Relaxed point defects in LiDyW2O8 (P2/c)

Each is one defect in a periodic cell, named by the atoms that it adds and removes. Nearby atoms may have rearranged, and its site needn't be the most stable one. Unless it was free, the lattice is the bulk crystal's, which may come from another functional.

W in place of one O atom (Dy8Li8O63W17, charge +6), loosely relaxed in r2SCAN:
96
Lattice="9.9677 -5.8356 -0.0502 -9.9677 -5.8356 0.0502 -0.7409 -5.8356 -9.9655" pbc="T T T"
W 0.517 -16.582 -9.764
W 0.561 -10.744 -9.759
W 5.466 -10.738 -9.838
W -4.529 -10.69 -9.746
O 2.461 -14.129 -8.951
O -5.44 -12.35 -8.957
O 4.499 -12.374 -8.99
O -2.627 -14.008 -8.941
O -0.489 -12.379 -8.936
O -2.566 -8.245 -8.889
O 2.511 -8.241 -8.92
O -0.493 -6.533 -8.924
O -3.057 -11.357 -8.78
O 6.882 -11.444 -8.799
O 1.948 -11.47 -8.701
O -8.039 -11.429 -8.694
O -0.129 -15.393 -8.592
O -0.112 -9.588 -8.586
O 4.92 -9.54 -8.645
O -5.145 -9.558 -8.54
Li 7.945 -9.914 -8.385
Li 3.125 -10.05 -7.777
Li -1.93 -9.986 -7.741
Dy 0.894 -13.419 -7.623
Li -6.862 -10.139 -7.642
Dy 0.815 -7.691 -7.634
Dy -4.235 -13.408 -7.544
Dy -4.214 -7.627 -7.543
O 6.91 -9.667 -6.373
O 1.636 -9.487 -6.365
O 4.312 -10.832 -6.293
O -8.453 -9.512 -6.295
O -3.405 -9.477 -6.338
O -0.976 -13.703 -6.191
O -0.989 -7.818 -6.17
O -0.669 -11.103 -6.02
O -5.786 -10.967 -6.035
O -5.978 -7.806 -6.031
O 4.11 -7.845 -6.026
O -3.25 -12.201 -5.858
O 1.7 -6.434 -5.936
O 1.638 -12.336 -5.785
O -3.312 -6.493 -5.795
W 8.457 -9.346 -5.324
W 5.635 -10.731 -5.157
W -4.263 -10.49 -5.173
W 0.944 -10.475 -5.096
W 0.973 -4.842 -5.143
W -1.628 -12.208 -4.793
W -1.711 -6.961 -4.812
W 3.362 -6.806 -4.819
W -6.759 -6.904 -4.737
O -2.354 -4.98 -4.172
O -0.165 -6.26 -4.106
O 2.457 -10.948 -4.036
O 5.312 -9.393 -4.04
O 0.26 -9.297 -3.972
O -2.643 -10.951 -3.896
O -4.762 -9.306 -3.946
O 7.933 -8.053 -3.95
O -5.168 -6.157 -3.883
O 2.318 -5.071 -3.887
O 0.007 -3.643 -3.949
O 4.78 -6.138 -3.828
O -0.229 -11.885 -3.657
O 2.698 -7.947 -3.652
O -2.283 -8.083 -3.592
O -7.352 -8.05 -3.558
Dy 3.679 -9.859 -2.469
Dy 3.697 -4.07 -2.456
Dy -1.274 -9.9 -2.38
Li 1.145 -7.468 -2.4
Li 5.947 -7.231 -2.44
Li -3.817 -7.541 -2.311
Li -8.943 -7.413 -2.318
Dy -1.443 -4.144 -2.193
O -5.457 -8.036 -1.369
O 4.483 -8.031 -1.434
O -0.488 -8.034 -1.345
O -0.521 -2.252 -1.34
O -2.645 -6.299 -1.178
O -3.051 -9.659 -1.067
O 1.928 -9.712 -1.098
O 7.212 -6.482 -1.127
O -7.781 -6.536 -0.993
O 2.214 -6.504 -1.031
O 2.018 -3.827 -1.002
O -3.205 -3.702 -1.035
O -5.362 -5.28 -0.875
O -0.241 -5.301 -0.898
O 4.632 -5.296 -0.918
O -0.364 -11.115 -0.825
W 3.742 -7.039 -0.156
W -6.233 -7.016 -0.137
W -1.233 -6.958 -0.139
W -1.269 -1.184 -0.115

W in place of one O atom (Dy8Li8O63W17, charge +8), loosely relaxed in r2SCAN:
96
Lattice="9.9677 -5.8356 -0.0502 -9.9677 -5.8356 0.0502 -0.7409 -5.8356 -9.9655" pbc="T T T"
W 0.505 -16.539 -9.781
W 5.47 -10.726 -9.825
W 0.612 -10.747 -9.727
W -4.484 -10.628 -9.741
O 4.541 -12.363 -8.999
O -5.42 -12.278 -8.963
O -0.454 -6.533 -8.997
O 2.493 -14.129 -8.902
O -2.664 -13.97 -8.899
O -0.471 -12.392 -8.888
O 6.941 -11.361 -8.861
O -2.567 -8.171 -8.903
O 2.515 -8.151 -8.949
O -2.996 -11.279 -8.813
O 1.984 -11.46 -8.673
O -8.022 -11.355 -8.726
O -0.175 -15.412 -8.573
O -0.073 -9.567 -8.575
O 4.874 -9.569 -8.614
O -5.142 -9.534 -8.527
Li 7.92 -9.851 -8.285
Li -1.921 -9.855 -7.841
Li 3.139 -10.105 -7.737
Dy -4.328 -13.453 -7.556
Dy 0.88 -13.518 -7.606
Li -6.842 -10.122 -7.631
Dy -4.248 -7.657 -7.555
Dy 0.821 -7.673 -7.649
O -3.454 -9.51 -6.382
O 4.244 -10.997 -6.296
O 6.776 -9.575 -6.294
O 1.713 -9.395 -6.287
O -0.617 -10.9 -6.16
O -8.528 -9.638 -6.204
O -1.036 -13.709 -6.128
O -5.792 -11.142 -6.071
O -6.076 -7.949 -6.085
O -0.963 -7.861 -6.143
O -3.228 -12.245 -5.964
O 4.123 -8.079 -6.009
O -3.265 -6.489 -5.865
O 1.76 -6.461 -5.862
O 1.624 -12.316 -5.827
W -4.283 -10.551 -5.22
W -1.55 -11.989 -5.074
W 5.546 -10.844 -5.144
W 1.068 -10.465 -5.07
W 8.099 -9.084 -5.061
W 1.173 -4.939 -4.936
W -6.787 -6.993 -4.795
W -1.729 -6.97 -4.848
W 3.494 -6.949 -4.832
O -0.166 -6.174 -4.197
O -2.395 -4.985 -4.192
O -0.203 -3.706 -4.226
O -2.574 -10.842 -4.057
O 2.527 -11 -4.032
O 5.21 -9.553 -3.99
O -4.83 -9.392 -4.009
O -5.132 -6.359 -3.953
O 0.25 -9.438 -3.9
O 7.521 -7.962 -3.863
O 4.954 -6.321 -3.93
O -0.243 -12.121 -3.848
O 2.529 -5.058 -3.819
O -7.434 -8.096 -3.602
O -2.287 -8.04 -3.591
O 2.717 -7.962 -3.612
Dy 3.603 -9.857 -2.391
Li 6.01 -7.269 -2.413
Dy -1.416 -9.898 -2.319
Li -3.781 -7.398 -2.26
Li -8.964 -7.28 -2.312
Dy 3.804 -3.922 -2.316
Li 1.241 -7.765 -2.118
Dy -1.455 -4.255 -2.105
O 4.493 -8.049 -1.409
O -5.425 -7.897 -1.376
O -0.546 -2.278 -1.389
O -0.555 -8.056 -1.296
O 7.267 -6.375 -1.19
O -2.58 -6.206 -1.192
O -3.196 -9.574 -1.086
O 1.852 -9.56 -1.072
O -7.718 -6.374 -1.065
O 2.217 -6.532 -0.972
O 2.049 -3.827 -0.977
O -3.158 -3.614 -1.009
O -0.299 -11.138 -0.927
O -0.167 -5.335 -0.877
O 4.64 -5.333 -0.926
O -5.29 -5.216 -0.893
W -1.246 -1.162 -0.173
W 3.762 -7.049 -0.137
W -6.218 -6.9 -0.128
W -1.216 -6.937 -0.077

W in place of one O atom (Dy8Li8O63W17, charge -2), loosely relaxed in r2SCAN:
96
Lattice="9.9677 -5.8356 -0.0502 -9.9677 -5.8356 0.0502 -0.7409 -5.8356 -9.9655" pbc="T T T"
W 0.475 -16.473 -9.908
W 5.443 -10.616 -9.865
W 0.59 -10.682 -9.716
W -4.497 -10.631 -9.65
O 4.601 -12.335 -9.083
O 2.471 -13.966 -8.964
O -5.407 -12.324 -8.972
O 2.412 -8.054 -8.992
O -0.455 -6.441 -9.043
O -0.384 -12.349 -8.902
O 6.984 -11.1 -8.941
O -2.703 -7.924 -8.859
O -2.691 -13.847 -8.807
O -8.04 -11.262 -8.832
O 2.061 -11.277 -8.781
O -0.213 -15.319 -8.746
O -2.962 -11.139 -8.748
O -0.129 -9.511 -8.588
O 4.748 -9.533 -8.635
O -5.213 -9.551 -8.447
Li 7.943 -9.698 -7.988
Dy 0.849 -13.616 -7.503
Dy 0.793 -7.54 -7.546
Dy -4.414 -13.495 -7.359
Li 3.24 -10.281 -7.417
Li -1.776 -10.038 -7.431
Li -6.883 -10.29 -7.323
Dy -4.38 -7.586 -7.342
O -8.573 -9.726 -6.387
O 1.547 -9.505 -6.399
O 6.621 -9.464 -6.442
O -0.943 -13.942 -6.287
O -3.392 -9.532 -6.333
O -0.994 -7.773 -6.303
O 4.371 -11.332 -6.214
O -5.564 -11.229 -6.085
O -0.671 -11.181 -6.123
O -3.169 -12.333 -5.959
O 1.776 -12.309 -5.994
O -6.089 -8.117 -6.031
O 3.934 -8.03 -6.005
O 1.832 -6.485 -5.944
O -3.358 -6.689 -5.676
W 0.852 -10.634 -5.217
W 5.971 -10.758 -5.101
W -4.074 -10.651 -5.131
W 0.707 -4.942 -5.095
W -1.724 -3.779 -5.059
W -1.425 -6.613 -4.987
W -1.581 -12.747 -4.894
W -6.587 -6.846 -4.851
W 3.339 -6.868 -4.752
O 2.416 -11.039 -4.097
O -0.08 -12.292 -3.956
O -2.53 -11.097 -4.008
O 0.232 -9.547 -3.951
O 5.214 -9.534 -3.985
O 2.464 -5.209 -3.978
O -4.679 -9.489 -3.906
O 4.886 -6.324 -3.862
O 0.088 -6.38 -3.799
O -5.159 -6.273 -3.775
O -0.033 -3.624 -3.834
O 7.598 -8.14 -3.714
O -2.476 -5.193 -3.708
O -7.291 -7.952 -3.605
O 2.672 -8.02 -3.569
O -2.106 -7.85 -3.595
Dy 3.621 -9.967 -2.593
Dy -1.539 -9.635 -2.617
Li 6.053 -7.386 -2.616
Li -3.709 -7.203 -2.645
Dy 3.581 -3.99 -2.582
Li -8.936 -7.373 -2.529
Li 1.088 -7.386 -2.46
Dy -1.426 -4.044 -2.137
O 4.481 -8.028 -1.46
O -5.485 -7.957 -1.397
O -0.543 -2.132 -1.304
O 1.936 -9.546 -1.157
O -0.519 -8.012 -1.225
O -7.734 -6.373 -1.157
O 7.167 -6.336 -1.17
O -3.17 -9.477 -1.078
O 2.222 -6.446 -1.056
O -0.366 -11 -1.02
O -2.671 -6.271 -1.033
O 4.607 -5.215 -0.998
O 1.956 -3.774 -1.04
O -5.309 -5.189 -0.882
O -3.18 -3.614 -0.907
O -0.246 -5.262 -0.833
W 3.781 -6.96 -0.231
W -6.229 -6.883 -0.201
W -1.308 -0.997 -0.148
W -1.224 -6.896 -0.049

W in place of one O atom (Dy8Li8O63W17, charge -4), loosely relaxed in r2SCAN:
96
Lattice="9.9677 -5.8356 -0.0502 -9.9677 -5.8356 0.0502 -0.7409 -5.8356 -9.9655" pbc="T T T"
W 0.483 -16.458 -9.953
W 5.436 -10.573 -9.876
W 0.506 -10.601 -9.716
W -4.551 -10.668 -9.645
O 4.573 -12.275 -9.13
O -0.463 -6.44 -9.133
O 2.465 -13.873 -9.038
O -0.383 -12.34 -8.957
O 6.98 -11.053 -9
O -2.649 -13.886 -8.862
O -5.454 -12.382 -8.935
O -8.017 -11.162 -8.862
O 2.232 -7.988 -8.884
O -2.736 -7.869 -8.879
O -0.17 -15.299 -8.763
O 2.014 -11.197 -8.83
O -3.047 -11.262 -8.737
O 4.75 -9.503 -8.624
O -0.199 -9.481 -8.537
O -5.292 -9.62 -8.417
Li 8.063 -9.874 -7.931
Dy 0.925 -13.61 -7.493
Dy -4.296 -13.499 -7.357
Dy -4.484 -7.644 -7.441
Dy 0.482 -7.47 -7.375
Li -6.898 -10.393 -7.268
Li 3.274 -10.142 -7.311
Li -1.657 -9.629 -6.975
O -0.724 -5.362 -6.393
O -0.895 -13.873 -6.332
O -8.435 -9.618 -6.275
O -3.493 -9.533 -6.303
O 6.759 -9.534 -6.348
O 1.565 -9.437 -6.328
O -5.532 -11.329 -6.118
O 4.364 -11.346 -6.129
O -6.132 -8.135 -6.071
O -1.049 -8.026 -6.092
O 1.771 -12.246 -5.982
O -0.631 -11.126 -6.03
O 4.025 -8.131 -6.028
O -3.267 -6.629 -6.031
O 1.902 -6.455 -6.037
O -3.112 -12.34 -5.936
W -4.068 -10.718 -5.096
W 0.906 -10.577 -5.144
W 0.769 -4.918 -5.056
W -1.485 -3.811 -5.112
W -1.465 -12.714 -4.892
W 3.382 -6.898 -4.856
W -6.526 -6.81 -4.896
W -3.796 -5.036 -4.937
W -1.713 -6.563 -4.827
O 2.504 -10.994 -4.08
O 0.153 -6.5 -4.053
O -2.511 -11.115 -3.982
O 2.541 -5.207 -4.016
O -0.016 -12.265 -3.881
O 4.935 -6.432 -3.931
O -4.7 -9.584 -3.846
O 0.28 -9.537 -3.808
O -5.026 -6.421 -3.821
O 7.705 -8.191 -3.745
O 0.105 -3.644 -3.727
O 5.562 -9.734 -3.6
O 2.722 -8.038 -3.645
O -7.272 -7.902 -3.607
O -2.268 -7.783 -3.514
Li 1.044 -7.536 -2.657
Li 6.083 -7.534 -2.714
Dy 3.678 -9.921 -2.581
Dy -1.553 -9.675 -2.595
Li -9.024 -7.64 -2.608
Dy 3.491 -3.896 -2.586
Li -3.84 -7.244 -2.468
Dy -1.684 -4.123 -2.273
O 4.454 -7.948 -1.513
O -5.559 -7.976 -1.29
O -0.569 -7.942 -1.301
O -0.665 -2.2 -1.348
O 1.919 -9.509 -1.202
O 7.146 -6.282 -1.223
O -0.394 -10.972 -1.058
O -3.195 -9.415 -1.093
O -7.771 -6.352 -1.122
O 2.182 -6.36 -1.14
O -2.687 -6.182 -1.111
O 4.582 -5.137 -1.033
O 1.876 -3.678 -1.028
O -5.332 -5.217 -0.867
O -0.336 -5.162 -0.837
O -3.217 -3.572 -0.813
W 3.735 -6.855 -0.315
W -1.329 -0.995 -0.211
W -6.318 -6.895 -0.092
W -1.233 -6.849 -0.064

W in place of one O atom (Dy8Li8O63W17, charge +3, atomic moments summing to 0.9 μB), loosely relaxed in r2SCAN:
96
Lattice="9.9677 -5.8356 -0.0502 -9.9677 -5.8356 0.0502 -0.7409 -5.8356 -9.9655" pbc="T T T"
W 0.492 -16.546 -9.81
W 0.551 -10.715 -9.764
W 5.442 -10.708 -9.831
W -4.55 -10.682 -9.696
O 2.424 -14.078 -8.952
O -5.445 -12.357 -8.955
O 4.522 -12.385 -9.009
O -0.496 -6.5 -8.981
O -2.647 -13.974 -8.911
O -0.492 -12.353 -8.938
O -2.591 -8.172 -8.922
O 2.471 -8.201 -8.936
O 6.899 -11.368 -8.829
O -3.054 -11.306 -8.758
O -0.162 -15.351 -8.662
O -8.056 -11.384 -8.74
O 1.949 -11.419 -8.724
O -0.124 -9.556 -8.599
O 4.87 -9.546 -8.612
O -5.182 -9.556 -8.493
Li 7.94 -9.876 -8.185
Li 3.103 -10.036 -7.689
Dy 0.839 -13.437 -7.578
Li -6.872 -10.177 -7.551
Li -1.823 -10.136 -7.57
Dy 0.801 -7.617 -7.599
Dy -4.272 -13.416 -7.47
Dy -4.189 -7.61 -7.498
O -8.402 -9.524 -6.356
O 1.609 -9.476 -6.381
O 6.821 -9.583 -6.312
O -3.365 -9.471 -6.34
O 4.291 -10.932 -6.232
O -0.95 -7.812 -6.173
O -0.965 -13.746 -6.146
O -0.639 -11.128 -6.051
O -5.673 -11.033 -6.052
O 4.065 -7.876 -6.042
O -5.922 -7.837 -6.027
O 1.766 -6.453 -5.961
O 1.723 -12.324 -5.86
O -3.216 -12.234 -5.887
O -3.256 -6.428 -5.828
W 5.708 -10.669 -5.212
W -4.167 -10.535 -5.17
W 0.905 -10.529 -5.156
W 0.897 -4.833 -5.226
W -1.365 -3.719 -5.195
W -1.613 -12.45 -4.759
W -1.578 -6.857 -4.817
W 3.349 -6.827 -4.779
W -6.69 -6.887 -4.747
O -2.566 -10.988 -3.953
O 2.439 -10.99 -4.043
O 0.229 -9.398 -3.966
O 5.305 -9.43 -3.987
O -2.402 -5.057 -4.036
O -4.711 -9.378 -3.922
O -0.049 -6.355 -3.949
O -5.149 -6.185 -3.857
O 2.373 -5.207 -3.948
O 0.054 -3.659 -3.867
O -0.145 -12.057 -3.759
O 7.788 -8.062 -3.825
O 4.816 -6.197 -3.82
O -7.318 -8.05 -3.586
O -2.291 -7.95 -3.598
O 2.701 -8.008 -3.634
Dy 3.656 -9.894 -2.521
Li -3.903 -7.383 -2.489
Li 1.103 -7.334 -2.495
Li 5.969 -7.299 -2.509
Dy 3.647 -4.113 -2.536
Dy -1.37 -9.826 -2.446
Li -8.943 -7.403 -2.39
Dy -1.509 -4.099 -2.164
O -5.481 -8.035 -1.387
O 4.463 -8.03 -1.433
O -0.536 -2.208 -1.363
O -0.516 -8.004 -1.337
O 1.935 -9.68 -1.119
O 7.18 -6.442 -1.148
O -2.682 -6.28 -1.137
O -3.088 -9.615 -1.046
O -7.783 -6.514 -1.042
O 2.203 -6.481 -1.048
O 1.998 -3.812 -1.03
O -3.243 -3.673 -0.975
O -0.377 -11.073 -0.912
O -5.367 -5.27 -0.869
O -0.274 -5.27 -0.887
O 4.606 -5.265 -0.916
W -6.246 -7 -0.164
W 3.732 -7.019 -0.169
W -1.286 -1.125 -0.15
W -1.256 -6.938 -0.124

W in place of one O atom (Dy8Li8O63W17, charge +1, atomic moments summing to 0.9 μB), loosely relaxed in r2SCAN:
96
Lattice="9.9677 -5.8356 -0.0502 -9.9677 -5.8356 0.0502 -0.7409 -5.8356 -9.9655" pbc="T T T"
W 0.531 -16.393 -9.822
W 0.571 -10.656 -9.773
W 5.452 -10.576 -9.821
W -4.472 -10.507 -9.704
O 4.635 -12.322 -9.079
O -0.446 -12.325 -9.003
O -5.356 -12.229 -9.035
O 2.419 -7.908 -8.973
O -0.366 -6.421 -9.004
O 2.449 -13.907 -8.916
O -2.795 -13.727 -8.866
O -7.93 -11.082 -8.859
O -2.923 -11.029 -8.859
O 7.007 -11.045 -8.931
O 2.005 -11.271 -8.768
O -2.65 -7.857 -8.816
O -0.232 -15.276 -8.677
O -0.176 -9.542 -8.595
O 4.72 -9.516 -8.595
O -5.17 -9.451 -8.47
Li -2.056 -15.349 -8.061
Dy 0.772 -13.42 -7.56
Li -1.776 -10.186 -7.459
Dy 0.769 -7.687 -7.537
Dy -4.527 -13.428 -7.389
Li 3.243 -10.366 -7.407
Li -6.764 -10.066 -7.37
Dy -4.314 -7.515 -7.345
O -1.004 -14.001 -6.371
O -8.553 -9.562 -6.368
O 6.604 -9.443 -6.414
O 4.495 -11.41 -6.252
O 1.536 -9.569 -6.337
O -3.371 -9.531 -6.285
O -0.568 -11.354 -6.177
O -5.55 -11.295 -6.127
O -0.878 -7.97 -6.055
O -3.159 -12.375 -5.997
O 1.875 -12.363 -5.986
O -5.989 -8.191 -6.003
O 3.846 -8.085 -6.01
O 1.746 -6.45 -5.973
O -3.007 -6.416 -5.882
W -4.069 -10.709 -5.153
W 0.878 -10.717 -5.159
W 8.151 -9.57 -5.173
W 0.826 -4.836 -5.176
W 5.851 -10.729 -5.029
W -1.567 -12.822 -4.937
W -6.569 -6.97 -4.828
W 3.293 -6.909 -4.763
W -1.536 -6.973 -4.739
O 2.477 -11.088 -4.098
O -0.064 -12.419 -3.975
O -2.535 -11.214 -4.024
O 2.404 -5.213 -3.984
O 0.123 -9.704 -3.908
O -4.703 -9.619 -3.885
O 5.165 -9.542 -3.912
O -5.045 -6.398 -3.87
O -0.019 -6.41 -3.891
O 4.828 -6.425 -3.881
O -0.067 -3.685 -3.919
O -2.454 -5.263 -3.821
O 7.596 -8.225 -3.712
O -2.303 -8.067 -3.561
O -7.292 -8.019 -3.583
O 2.569 -8.025 -3.588
Dy 3.455 -9.922 -2.487
Li 6.063 -7.467 -2.529
Dy 3.573 -4.052 -2.519
Dy -1.584 -9.999 -2.435
Li -8.901 -7.357 -2.439
Li -3.851 -7.284 -2.427
Li 1.08 -7.41 -2.345
Dy -1.485 -4.06 -2.167
O 4.43 -8.028 -1.426
O -5.512 -7.938 -1.391
O -0.65 -8.041 -1.295
O -0.527 -2.158 -1.268
O -7.652 -6.199 -1.191
O 7.307 -6.208 -1.217
O -2.654 -6.124 -1.158
O 1.839 -9.388 -1.098
O 2.265 -6.36 -1.088
O -0.272 -11.03 -0.985
O -3.209 -9.406 -1.04
O -0.194 -5.269 -0.963
O 4.648 -5.217 -0.977
O -5.251 -5.123 -0.95
O 1.963 -3.676 -1.011
O -3.184 -3.457 -0.948
W 3.786 -6.931 -0.2
W -6.182 -6.794 -0.213
W -1.268 -6.854 -0.137
W -1.226 -0.979 -0.125

W in place of one O atom (Dy8Li8O63W17, charge +5, atomic moments summing to 0.8 μB), loosely relaxed in r2SCAN:
96
Lattice="9.9677 -5.8356 -0.0502 -9.9677 -5.8356 0.0502 -0.7409 -5.8356 -9.9655" pbc="T T T"
W 0.499 -16.566 -9.759
W 0.546 -10.735 -9.757
W 5.447 -10.727 -9.83
W -4.535 -10.676 -9.738
O 2.437 -14.107 -8.954
O 4.504 -12.384 -8.997
O -5.446 -12.338 -8.952
O -2.648 -13.99 -8.941
O -0.502 -12.368 -8.937
O -2.579 -8.218 -8.921
O 2.497 -8.224 -8.919
O -0.497 -6.531 -8.949
O 6.882 -11.423 -8.81
O -3.058 -11.336 -8.779
O 1.939 -11.451 -8.702
O -8.047 -11.408 -8.699
O -0.164 -15.392 -8.577
O -0.134 -9.59 -8.575
O 4.901 -9.546 -8.618
O -5.152 -9.546 -8.53
Li 7.902 -9.886 -8.344
Li 3.115 -10.049 -7.729
Dy 0.879 -13.407 -7.606
Li -6.846 -10.154 -7.613
Li -1.873 -10.122 -7.629
Dy 0.793 -7.687 -7.625
Dy -4.251 -13.402 -7.517
Dy -4.186 -7.617 -7.525
O 6.874 -9.618 -6.354
O 1.617 -9.492 -6.368
O 4.296 -10.888 -6.25
O -8.432 -9.528 -6.33
O -3.39 -9.476 -6.325
O -0.977 -13.728 -6.189
O -0.968 -7.788 -6.155
O -0.652 -11.154 -6.033
O -5.745 -11.004 -6.04
O 4.092 -7.877 -6.032
O -5.943 -7.834 -6.036
O -3.229 -12.201 -5.884
O 1.729 -6.466 -5.949
O 1.693 -12.333 -5.812
O -3.281 -6.456 -5.805
W 8.579 -9.443 -5.339
W 5.688 -10.669 -5.2
W -4.23 -10.52 -5.17
W 0.979 -4.87 -5.19
W 0.943 -10.51 -5.108
W -1.615 -12.294 -4.78
W -1.665 -6.905 -4.79
W 3.372 -6.832 -4.796
W -6.692 -6.89 -4.749
O -2.359 -5 -4.117
O 2.461 -10.956 -4.036
O 0.228 -9.357 -3.976
O 5.304 -9.409 -4.007
O 7.904 -8.097 -3.972
O -0.113 -6.297 -4.009
O -2.615 -10.992 -3.899
O -4.747 -9.364 -3.92
O -5.125 -6.174 -3.885
O 2.363 -5.141 -3.91
O 0.044 -3.669 -3.939
O 4.823 -6.205 -3.839
O -0.186 -11.97 -3.694
O -7.312 -8.03 -3.568
O -2.299 -8.031 -3.596
O 2.69 -7.976 -3.639
Dy 3.657 -9.86 -2.478
Li 1.093 -7.326 -2.465
Li 5.96 -7.287 -2.465
Dy 3.658 -4.063 -2.467
Dy -1.323 -9.865 -2.388
Li -3.914 -7.403 -2.436
Li -8.934 -7.386 -2.35
Dy -1.462 -4.119 -2.198
O -5.472 -8.02 -1.37
O 4.466 -8.021 -1.433
O -0.53 -2.223 -1.37
O -0.505 -8.014 -1.349
O -2.668 -6.283 -1.17
O 1.925 -9.695 -1.075
O 7.195 -6.459 -1.144
O -3.071 -9.64 -1.045
O -7.787 -6.519 -0.997
O 2.204 -6.48 -1.036
O 1.989 -3.805 -0.999
O -3.217 -3.682 -1.025
O -0.372 -11.09 -0.851
O -5.366 -5.266 -0.871
O -0.257 -5.287 -0.9
O 4.606 -5.271 -0.906
W 3.731 -7.024 -0.158
W -6.242 -7 -0.135
W -1.254 -6.943 -0.141
W -1.28 -1.16 -0.141

W in place of one O atom (Dy8Li8O63W17, charge +7, atomic moments summing to 0.9 μB), loosely relaxed in r2SCAN:
96
Lattice="9.9677 -5.8356 -0.0502 -9.9677 -5.8356 0.0502 -0.7409 -5.8356 -9.9655" pbc="T T T"
W 0.503 -16.529 -9.783
W 0.59 -10.744 -9.752
W 5.474 -10.722 -9.83
W -4.495 -10.624 -9.727
O 4.545 -12.367 -9.015
O -5.433 -12.277 -8.956
O 2.495 -8.146 -8.953
O -0.447 -6.526 -8.988
O 2.501 -14.12 -8.93
O -2.672 -13.96 -8.93
O -0.471 -12.392 -8.938
O 6.941 -11.349 -8.853
O -2.564 -8.163 -8.88
O -3.012 -11.286 -8.805
O 1.97 -11.455 -8.695
O -8.018 -11.342 -8.735
O -0.169 -15.398 -8.581
O -0.09 -9.577 -8.583
O 4.873 -9.558 -8.63
O -5.152 -9.539 -8.504
Li -2.047 -15.661 -8.25
Li -1.907 -9.92 -7.761
Li 3.138 -10.11 -7.722
Dy 0.897 -13.479 -7.626
Dy -4.308 -13.433 -7.553
Li -6.829 -10.15 -7.599
Dy 0.803 -7.691 -7.638
Dy -4.257 -7.651 -7.538
O -3.446 -9.511 -6.374
O -0.967 -13.695 -6.251
O 4.279 -10.971 -6.288
O 6.791 -9.561 -6.3
O 1.674 -9.422 -6.309
O -8.487 -9.636 -6.228
O -0.636 -10.965 -6.07
O -6.051 -7.911 -6.058
O -0.981 -7.822 -6.146
O -5.756 -11.161 -6.044
O 4.135 -8.086 -6.022
O -3.235 -12.278 -5.935
O 1.774 -6.463 -5.887
O 1.632 -12.329 -5.83
O -3.288 -6.494 -5.848
W -4.229 -10.559 -5.189
W 5.568 -10.814 -5.115
W 0.984 -10.477 -5.096
W 8.156 -9.043 -5.133
W -1.562 -12.188 -4.973
W 1.193 -4.939 -4.964
W -6.795 -6.967 -4.772
W 3.513 -6.953 -4.839
W -1.74 -6.938 -4.835
O -0.178 -3.699 -4.272
O -0.152 -6.159 -4.217
O -2.41 -4.987 -4.18
O 2.481 -11.009 -4.04
O -2.595 -10.882 -4.039
O 5.208 -9.512 -3.98
O -4.814 -9.396 -3.993
O 0.261 -9.414 -3.888
O -5.152 -6.306 -3.915
O 4.95 -6.343 -3.903
O -0.231 -12.112 -3.756
O 7.554 -8.014 -3.773
O 2.535 -5.059 -3.83
O -7.43 -8.087 -3.584
O -2.28 -8.026 -3.582
O 2.71 -7.963 -3.63
Dy -1.409 -9.934 -2.372
Dy 3.583 -9.879 -2.423
Li 6.042 -7.322 -2.432
Li -3.769 -7.426 -2.256
Li -8.963 -7.263 -2.314
Dy 3.797 -3.918 -2.328
Li 1.24 -7.784 -2.14
Dy -1.502 -4.209 -2.146
O 4.481 -8.053 -1.433
O -5.424 -7.898 -1.368
O -0.54 -2.273 -1.369
O -0.568 -8.052 -1.326
O 7.261 -6.391 -1.173
O -2.605 -6.196 -1.2
O -3.176 -9.585 -1.096
O 1.849 -9.557 -1.082
O -7.72 -6.371 -1.07
O 2.213 -6.524 -1
O 2.036 -3.818 -0.993
O -3.166 -3.598 -0.979
O -0.314 -11.124 -0.907
O -0.199 -5.305 -0.907
O 4.637 -5.32 -0.93
O -5.302 -5.203 -0.884
W 3.763 -7.042 -0.166
W -1.247 -1.16 -0.155
W -6.225 -6.895 -0.126
W -1.226 -6.93 -0.115
